Relaxed crystal structures

Dy5Co2Ru (I4/mcm), relaxed in r2SCAN:
{"group": "I4/mcm", "cell": {"a": 7.022, "c": 14.414}, "sites": [["Dy", "4c", 0, 0, 0], ["Dy", "16l", 0.1778, 0.6778, 0.1447], ["Co", "8h", 0.3907, 0.8907, 0], ["Ru", "4a", 0, 0, 0.25]]}
